Relaxed structures from a DFT study of interstitial F in amorphous In-Ga-Zn oxide (In:Ga:Zn = 1:3:6)

They can include metastable forms and reference structures, such as a clean host or a free molecule. Learned potentials proposed many of the starting structures, and made any amorphous part.

A periodic cell (FGa21In7O84Zn42, charge -1), relaxed in r2SCAN:
155
Lattice="12.533 0 0 0 12.533 0 0 0 12.533" pbc="T T T"
Zn 12.188 8.673 0.013
Ga 5.67 9.829 0.1
Zn 10.667 2.531 0.198
Ga 12.403 5.512 0.166
Zn 8.117 0.503 0.278
O 1.67 5.177 0.348
Zn 9.766 10.28 0.42
In 8.254 4.402 0.536
Zn 2.663 11.025 0.5
O 6.211 4.866 0.768
O 3.806 7.523 0.862
O 8.153 9.392 0.909
O 11.647 10.416 0.861
O 11.453 4.198 1.026
O 8.687 2.382 1.131
O 11.533 1.115 1.23
O 12.028 7.075 1.177
Zn 4.891 0.988 1.478
Zn 2.723 6.105 1.588
O 1.859 9.652 1.591
O 2.932 0.095 1.69
O 6.786 0.311 1.747
O 5.075 10.129 1.811
O 8.834 5.612 2.157
Zn 10.418 6.631 2.183
Zn 5.452 4.155 2.37
Zn 0.233 10.412 2.422
In 3.467 8.895 2.641
O 4.797 2.433 2.685
Zn 8.08 8.799 2.701
Zn 7.975 1.533 2.753
Zn 12.136 4.027 2.833
O 4.003 5.338 2.932
Zn 6.054 11.427 2.869
Ga 11.322 0.819 2.995
Zn 0.306 7.394 3.014
O 9.945 8.338 3.038
O 9.606 0.094 3.192
O 2.107 6.991 3.301
O 0.212 12.172 3.315
Ga 2.06 12.417 3.312
O 11.672 5.87 3.593
O 1.291 3.999 3.822
Ga 8.11 5.793 3.85
O 7.479 10.401 3.82
O 11.322 2.488 3.852
O 7.307 7.485 3.927
O 0.015 9.152 3.893
O 6.517 4.883 3.961
Zn 5.332 6.47 4.04
Ga 2.529 5.292 4.117
O 4.581 8.276 4.241
O 2.615 10.838 4.215
O 5.089 0.105 4.262
Ga 4.206 1.788 4.278
O 2.427 1.328 4.382
Ga 8.961 11.42 4.372
O 7.86 2.292 4.462
Ga 10.806 8.887 4.518
Zn 9.655 2.891 4.725
Zn 0.996 2.556 5.072
O 9.386 5.065 5.086
Zn 6.561 3.403 5.338
Ga 11.157 5.84 5.345
In 6.441 8.959 5.316
Zn 1.286 9.829 5.274
O 10.106 10.352 5.356
O 4.674 2.989 5.59
Zn 3.819 11.467 5.59
Zn 6.394 12.441 5.668
O 3.23 5.523 5.78
O 11.218 7.625 5.803
O 8.311 12.161 5.935
Zn 3.629 7.478 6.002
O 5.492 10.687 6.158
O 12.519 1.35 6.319
O 5.573 7.221 6.31
O 2.213 8.594 6.444
O 11.824 4.698 6.557
O 9.518 2.861 6.725
O 1.925 3.284 6.894
Ga 3.682 3.922 6.878
O 7.107 4.518 6.876
O 7.784 9.408 6.88
O 0.25 10.531 6.871
O 3.416 0.218 6.986
Ga 8.942 4.703 7.034
F 8.812 6.692 7.005
O 6.377 1.117 7.213
Zn 11.416 2.769 7.192
Ga 9.218 10.741 7.212
Zn 11.645 8.759 7.265
Ga 12.213 12.269 7.255
In 8.475 1.065 7.489
Zn 1.954 1.402 7.45
Ga 6.096 5.939 7.458
O 10.423 12.254 7.702
Zn 0.771 4.621 7.861
Zn 6.443 10.561 7.905
Ga 4.744 0.94 8.027
O 4.557 5.108 8.114
Zn 1.627 9.274 8.076
O 10.079 9.373 8.207
Zn 8.431 8.187 8.274
O 4.067 2.576 8.47
O 8.005 11.557 8.584
O 0.74 0.48 8.704
O 9.389 4.962 8.838
O 12.102 3.38 8.921
O 5.193 9.598 8.943
O 6.904 6.675 8.978
O 12.515 8.341 8.955
O 1.605 5.865 9.066
O 9.208 1.656 9.281
O 2.336 10.342 9.416
Zn 3.448 5.991 9.497
Zn 5.082 3.672 9.646
O 4.785 12.357 9.572
Zn 10.394 0.199 9.814
Ga 7.936 5.399 9.871
Zn 11.001 9.461 9.927
Ga 4.051 10.62 9.875
O 6.962 3.833 9.979
Zn 10.806 4.307 10.041
Zn 5.962 8.202 9.973
O 7.931 8.984 10.036
Zn 1.025 11.561 9.991
Zn 0.326 2.013 10.056
Ga 0.491 6.947 10.064
O 11.642 11.235 10.315
Ga 8.196 2.536 10.47
O 4.192 7.374 10.538
Zn 8.061 10.944 10.453
O 11.876 5.739 10.932
O 4.161 4.724 11.023
O 11.354 1.394 11.111
Ga 5.651 0.276 11.156
O 7.139 1.31 11.288
O 1.704 2.428 11.293
O 9.444 3.585 11.397
O 1.106 7.974 11.47
Zn 2.522 4.021 11.627
O 8.204 6.018 11.578
O 10.402 8.724 11.619
O 6.448 11.185 11.631
O 3.932 10.136 11.732
In 8.405 8.042 11.844
Zn 2.94 8.345 11.754
O 9.309 11.836 11.827
O 1.403 12.012 11.877
O 6.231 8.144 12.053
O 4.404 1.06 12.179
In 5.147 6.29 12.222
Zn 2.48 1.057 12.309
In 11.842 12.235 12.279

A periodic cell (FGa21In7O84Zn42, charge -1), relaxed in HSE06:
155
Lattice="12.533 0 0 0 12.533 0 0 0 12.533" pbc="T T T"
Zn 12.169 8.657 0.014
Ga 5.643 9.825 0.082
Zn 10.656 2.531 0.212
Ga 12.399 5.51 0.172
Zn 8.097 0.507 0.256
O 1.662 5.181 0.348
Zn 9.781 10.29 0.362
In 8.242 4.408 0.528
Zn 2.676 11.037 0.52
O 6.207 4.878 0.748
O 3.805 7.512 0.851
O 8.2 9.365 0.901
O 11.659 10.422 0.85
O 11.464 4.193 1.032
O 8.671 2.391 1.115
O 11.51 1.098 1.235
O 12.026 7.067 1.185
Zn 4.893 0.997 1.484
Zn 2.716 6.103 1.589
O 1.886 9.662 1.616
O 2.937 0.105 1.704
O 6.784 0.304 1.742
O 5.075 10.121 1.799
O 8.831 5.598 2.152
Zn 10.424 6.605 2.2
Zn 5.448 4.169 2.357
Zn 0.239 10.41 2.423
In 3.488 8.871 2.617
Zn 7.984 1.525 2.74
O 4.806 2.443 2.687
Zn 8.102 8.8 2.7
Zn 12.135 4.013 2.848
O 4.001 5.342 2.928
Zn 6.066 11.414 2.862
Ga 11.319 0.811 2.999
Zn 0.301 7.388 3.034
O 9.942 8.295 3.075
O 9.61 0.084 3.206
O 2.102 6.978 3.296
O 0.22 12.18 3.296
Ga 2.064 12.426 3.322
O 11.676 5.859 3.61
O 11.308 2.476 3.849
O 1.3 3.995 3.824
Ga 8.111 5.796 3.843
O 7.49 10.396 3.818
O 6.522 4.888 3.945
O 7.301 7.482 3.921
O 0.006 9.154 3.893
Zn 5.335 6.467 4.045
Ga 2.533 5.287 4.112
O 4.578 8.276 4.226
O 2.598 10.868 4.244
O 5.104 0.113 4.259
Ga 4.219 1.791 4.274
O 2.443 1.338 4.38
O 7.859 2.297 4.443
Ga 8.964 11.414 4.382
Ga 10.807 8.878 4.53
Zn 9.648 2.886 4.736
Zn 1.024 2.56 5.089
O 9.38 5.071 5.088
Zn 6.567 3.415 5.322
In 6.444 8.95 5.306
Zn 1.28 9.839 5.279
Ga 11.148 5.84 5.356
O 10.102 10.341 5.358
O 4.683 2.985 5.59
Zn 3.831 11.481 5.59
Zn 6.402 12.444 5.671
O 3.238 5.518 5.767
O 11.235 7.621 5.807
O 8.321 12.161 5.938
Zn 3.616 7.48 5.985
O 5.504 10.678 6.134
O 12.524 1.349 6.334
O 5.57 7.223 6.296
O 2.215 8.605 6.446
O 11.824 4.696 6.558
O 9.508 2.853 6.735
O 1.938 3.284 6.905
Ga 3.693 3.916 6.875
O 7.104 4.536 6.862
O 7.785 9.399 6.865
O 0.239 10.539 6.882
O 3.431 0.227 6.993
Ga 8.934 4.694 7.037
F 8.847 6.685 7.019
O 6.391 1.097 7.229
Zn 11.412 2.774 7.199
Ga 9.216 10.739 7.215
Zn 11.637 8.761 7.272
Ga 12.202 12.274 7.273
Ga 6.089 5.946 7.449
In 8.482 1.044 7.505
Zn 1.955 1.392 7.453
O 10.417 12.249 7.715
Zn 0.769 4.616 7.869
Zn 6.441 10.546 7.88
Ga 4.754 0.948 8.03
O 4.553 5.117 8.104
Zn 1.617 9.286 8.075
O 10.074 9.378 8.21
Zn 8.434 8.19 8.267
O 4.091 2.585 8.463
O 7.999 11.542 8.573
O 0.737 0.484 8.711
O 9.375 4.953 8.838
O 12.095 3.385 8.93
O 6.9 6.67 8.967
O 12.517 8.338 8.954
O 5.201 9.615 8.957
O 1.6 5.87 9.075
O 9.189 1.641 9.293
O 2.343 10.36 9.403
Zn 3.447 5.992 9.492
O 4.775 12.369 9.579
Zn 5.079 3.689 9.651
Zn 10.362 0.186 9.874
Ga 7.929 5.402 9.868
Zn 11.016 9.47 9.92
Ga 4.049 10.632 9.871
O 6.96 3.839 9.976
Zn 10.797 4.324 10.042
Zn 5.961 8.2 9.967
O 7.926 8.967 10.036
Zn 1.03 11.568 9.998
Zn 0.314 2.015 10.064
Ga 0.487 6.949 10.068
O 11.653 11.238 10.344
Zn 8.019 10.926 10.439
Ga 8.188 2.544 10.467
O 4.197 7.372 10.537
O 11.877 5.746 10.94
O 4.154 4.736 11.025
O 11.357 1.388 11.134
Ga 5.641 0.282 11.156
O 7.121 1.321 11.276
O 1.712 2.433 11.283
O 9.428 3.592 11.398
O 1.101 7.979 11.467
Zn 2.512 4.032 11.629
O 8.206 6.026 11.569
O 10.4 8.718 11.601
O 6.422 11.187 11.629
Zn 2.938 8.34 11.742
O 3.919 10.135 11.725
In 8.405 8.04 11.837
O 9.278 11.835 11.783
O 1.422 12.021 11.885
O 6.228 8.147 12.055
O 4.407 1.065 12.186
In 5.145 6.3 12.213
Zn 2.489 1.071 12.305
In 11.885 12.245 12.293
